Relaxed surfaces of Er2HfS5 (C2/m)

Miller indices refer to the conventional cell with roughly a = 6.5 Å, b = 18.9 Å, c = 6.5 Å, beta = 109.5°. A slab's termination, or an adsorbate's site, needn't be the most stable one. Unless it was free, the lattice is the bulk crystal's, which may come from another functional.

A (001) slab (16 Er, 8 Hf and 40 S atoms), relaxed in r2SCAN+rVV10:
64
Lattice="10.0029 0 0 -4.2565 12.3366 0 0 0 27.737" pbc="T T F"
Er -1.382 4.13 8.007
S -2.111 6.196 9.137
S 9.904 0.248 9.192
S 7.108 2.609 9.241
S 4.872 8.602 9.243
S -1.288 9.937 9.233
S 0.728 3.835 9.276
S 1.935 11.343 9.327
S 3.677 1.552 9.38
S 4.118 5.072 9.415
S 1.442 7.619 9.365
Er -2.157 12.079 10.515
Er -2.909 8.441 10.603
Er 4.225 10.817 10.55
Hf 0.711 9.632 10.736
Er 6.313 4.675 10.835
Hf 3.478 7.203 10.769
Hf 5.55 0.833 10.896
Er 9.256 2.15 10.877
Hf 2.977 3.444 10.917
Er 0.079 5.945 10.893
S 2.25 5.45 12.242
S 2.762 9.144 12.151
S -3.617 10.491 12.16
S 0.008 11.614 12.2
S 7.746 0.521 12.269
S 1.448 1.789 12.264
S 4.952 2.92 12.27
S 5.673 6.811 12.252
S -0.783 8.044 12.256
S 8.492 4.365 12.352
Er -0.019 0.065 13.854
Er 7.763 6.484 13.883
S -0.749 2.184 15.385
S 5.494 1.099 15.495
S 2.791 3.629 15.467
S 6.295 4.761 15.473
S -0.003 6.029 15.468
S 3.479 7.271 15.537
S 4.27 10.841 15.481
S -2.186 12.075 15.485
S 7.104 8.395 15.577
S 0.725 9.742 15.586
Er 7.664 0.605 16.844
Hf 4.766 3.105 16.82
Hf 2.193 5.716 16.841
Er 1.43 1.874 16.902
Er -1.513 4.399 16.86
Hf 2.776 9.253 17.001
Hf 0.009 11.683 16.968
Er 6.396 10.444 17.134
Er 5.644 6.806 17.222
Er -0.738 8.069 17.187
S 3.625 1.477 18.322
S 4.066 4.997 18.357
S 1.552 7.543 18.41
S 2.045 11.267 18.372
S 7.015 2.714 18.461
S 0.636 3.941 18.496
S -2.16 6.301 18.545
S 4.774 8.949 18.504
S -1.385 10.284 18.494
S 9.854 0.353 18.6
Er 9.125 2.419 19.73

A (001) slab (8 Er, 4 Hf and 20 S atoms), relaxed in r2SCAN+rVV10 with the first 16 atoms held:
32
Lattice="6.5251 0 0 3.2626 9.4559 0 0 0 26.1682" pbc="T T F"
Er 4.216 0 10.754
Er 0.953 1.962 10.754
Hf 4.216 3.875 10.754
Hf 7.478 5.581 10.754
Er 4.216 7.494 10.754
S 2.115 3.894 12.177
S 5.378 5.562 12.177
S 1.962 0 12.3
S 5.253 1.928 12.263
S 8.515 7.528 12.263
Er 6.324 0 13.868
S 4.16 0 15.437
S 0.87 1.928 15.474
S 4.132 7.528 15.474
S 4.007 3.894 15.56
S 7.269 5.562 15.56
Er 2.134 0 7.925
S 6.439 0 9.061
S 3.182 1.941 9.118
S 6.445 7.514 9.118
S 6.312 3.881 9.297
S 3.05 5.575 9.297
Hf 1.952 3.835 17.021
Hf 5.215 5.621 17.021
Er 1.893 0 17.134
Er 5.156 1.929 17.085
Er 8.419 7.527 17.085
S 2.897 2.03 18.442
S 6.34 3.888 18.41
S 3.077 5.568 18.41
S 6.16 7.426 18.442
S 6.21 0 18.506

A (151) slab (16 Er, 8 Hf and 40 S atoms), relaxed in r2SCAN+rVV10:
64
Lattice="10.8094 0 0 -2.5231 13.333 0 0 0 23.5041" pbc="T T F"
S 3.234 8.198 6.921
S 10.656 0.313 7.218
S 8.048 2.845 7.439
S 5.318 0.045 7.593
Er 2.472 0.134 7.69
S 7.668 7.701 7.711
Er 2.756 10.64 7.681
S 0.12 10.845 7.656
S 5.44 10.859 7.745
Er 8.07 0.186 7.816
Er -0.107 2.857 7.843
S 2.535 2.771 7.876
S 5.338 5.241 7.935
S -0.472 5.486 7.951
Hf 5.22 7.597 8.054
Hf 7.783 5.184 8.209
Er -0.03 10.743 10.241
S 2.522 0.157 10.293
Er 5.209 0.205 10.338
S 2.665 10.794 10.308
Er 5.372 10.783 10.338
S 7.911 0.138 10.435
S -0.013 2.871 10.439
Hf 2.574 2.867 10.385
Hf -0.136 5.363 10.402
Er 7.999 8.033 10.391
S 8.092 10.705 10.427
S 2.368 5.375 10.486
S -0.15 8.003 10.473
S 5.262 8.088 10.477
S 5.08 2.831 10.56
S 8.087 5.331 10.588
S 10.435 0.209 12.916
S 2.633 2.709 12.944
S 5.345 0.165 13.018
S -0.073 10.785 13.027
S 5.34 10.87 13.031
Hf 7.849 0.177 13.102
Hf 5.139 2.673 13.119
S 7.726 2.669 13.066
S -0.198 5.402 13.069
S 7.907 8.168 13.077
Er 8 10.84 13.113
Er 2.504 5.335 13.166
S 5.191 5.383 13.211
Er -0.183 8.09 13.166
S 2.525 8.079 13.196
Er 5.219 8.13 13.263
Hf 10.739 0.356 15.295
Hf -0.03 11.276 15.45
S 8.185 0.054 15.553
S 2.375 0.299 15.569
S 5.178 2.769 15.629
Er 7.819 2.683 15.661
Er -0.357 5.354 15.688
Er 5.241 5.406 15.814
S -0.25 8.014 15.759
S 5.07 8.028 15.848
Er 2.434 8.233 15.823
S 8.331 11.172 15.793
S 2.395 5.495 15.911
S -0.335 2.695 16.065
S 7.866 5.227 16.286
S 1.956 10.675 16.583

A (131) slab (16 Er, 8 Hf and 40 S atoms), relaxed in r2SCAN+rVV10:
64
Lattice="10.8094 0 0 2.8099 11.0101 0 0 0 28.8762" pbc="T T F"
S 7.329 10.204 7.786
S 10.521 8.512 8.491
S 8.015 5.846 8.595
Hf 8.144 8.303 8.823
S 10.582 3.322 9.097
S 2.501 5.9 9.09
Er 10.69 5.915 9.127
S 5.242 3.216 9.453
Er 2.408 3.298 9.581
Er 7.985 3.368 9.611
Er 5.037 0.569 10.03
S 7.817 0.663 10.19
S 2.435 0.808 10.253
S 2.419 9.043 10.889
Hf 10.751 9.118 10.963
S 8.18 9.056 11.078
Hf 2.542 6.609 11.51
S 5.1 6.632 11.6
S 10.807 6.668 11.609
S 2.505 4.013 12.092
Er 5.197 3.997 12.1
S 7.893 3.984 12.142
S 5.144 1.386 12.688
S 10.582 1.348 12.845
Er 2.475 1.35 12.766
Er 7.839 1.379 12.767
S 10.67 9.803 13.411
Er 2.559 9.731 13.479
S 5.236 9.725 13.553
S 2.684 7.126 14.014
Hf 5.182 7.113 14.022
S 7.724 7.129 14.205
S 5.322 4.715 14.671
Hf 7.864 4.732 14.854
S 10.362 4.719 14.862
S 7.81 2.12 15.324
Er 10.487 2.113 15.397
S 2.375 2.042 15.465
S 13.274 10.497 16.032
Er 5.207 10.466 16.11
Er 10.571 10.494 16.11
S 7.902 10.459 16.188
S 5.152 7.861 16.734
Er 7.849 7.848 16.776
S 10.541 7.831 16.784
S 2.239 5.177 17.267
S 7.946 5.213 17.276
Hf 10.504 5.236 17.366
S 4.866 2.788 17.798
Hf 2.295 2.727 17.914
S 10.627 2.802 17.987
S 7.8 0.026 18.624
S 2.419 0.171 18.686
Er 5.199 0.265 18.847
Er 5.06 8.477 19.265
Er 10.638 8.547 19.296
S 7.803 8.629 19.424
Er 2.355 5.929 19.75
S 10.545 5.945 19.786
S 2.464 8.523 19.779
Hf 4.901 3.542 20.053
S 5.031 5.999 20.281
S 2.524 3.333 20.385
S 5.716 1.641 21.09

A (10-1) slab (16 Er, 8 Hf and 40 S atoms), relaxed in r2SCAN+rVV10 with the first 32 atoms held:
64
Lattice="7.5211 0 0 0 18.9119 0 0 0 23.715" pbc="T T F"
S 1.83 5.562 10.342
S 1.83 13.35 10.342
Er 0 0 10.507
Er 3.761 0 10.507
S 1.83 1.928 10.494
S 5.691 1.928 10.52
Hf 0 3.875 10.507
Er 0 7.494 10.507
S 1.846 9.456 10.537
S 5.676 9.456 10.476
Er 0 11.418 10.507
Hf 0 15.037 10.507
S 1.83 16.984 10.494
S 5.691 16.984 10.52
S 5.691 5.562 10.671
S 5.691 13.35 10.671
S 0.001 3.894 13.044
S 0.001 15.018 13.044
S 0.017 0 13.239
S 3.847 0 13.178
Er 5.692 1.962 13.208
Hf 5.692 5.581 13.208
S 0.002 7.528 13.195
S 3.862 7.528 13.221
Er 1.932 9.456 13.208
Er 5.692 9.456 13.208
S 0.002 11.384 13.195
S 3.862 11.384 13.221
Hf 5.692 13.331 13.208
Er 5.692 16.95 13.208
S 3.862 3.894 13.373
S 3.862 15.018 13.373
S 3.289 4.006 7.047
S 3.289 14.906 7.047
S 3.56 7.574 7.518
S 3.56 11.338 7.518
S 0.075 0 7.827
Er 1.863 1.925 7.847
S 7.461 7.573 7.755
S 7.461 11.339 7.755
Er 1.863 16.987 7.847
S 3.663 0 7.918
Hf 1.846 5.617 7.915
Er 1.828 9.456 7.922
Er 5.422 9.456 7.917
Hf 1.846 13.295 7.915
S 7.496 3.927 8.012
S 7.496 14.985 8.012
S 5.717 5.529 15.703
S 5.717 13.383 15.703
Er 0.271 0 15.799
Er 3.864 0 15.793
Hf 3.847 3.839 15.8
S 2.03 9.456 15.797
Hf 3.847 15.073 15.8
Er 3.829 7.531 15.868
S 5.617 9.456 15.888
Er 3.829 11.381 15.868
S 5.752 1.883 15.96
S 5.752 17.028 15.96
S 2.133 1.882 16.197
S 2.133 17.03 16.197
S 2.403 5.45 16.668
S 2.403 13.462 16.668
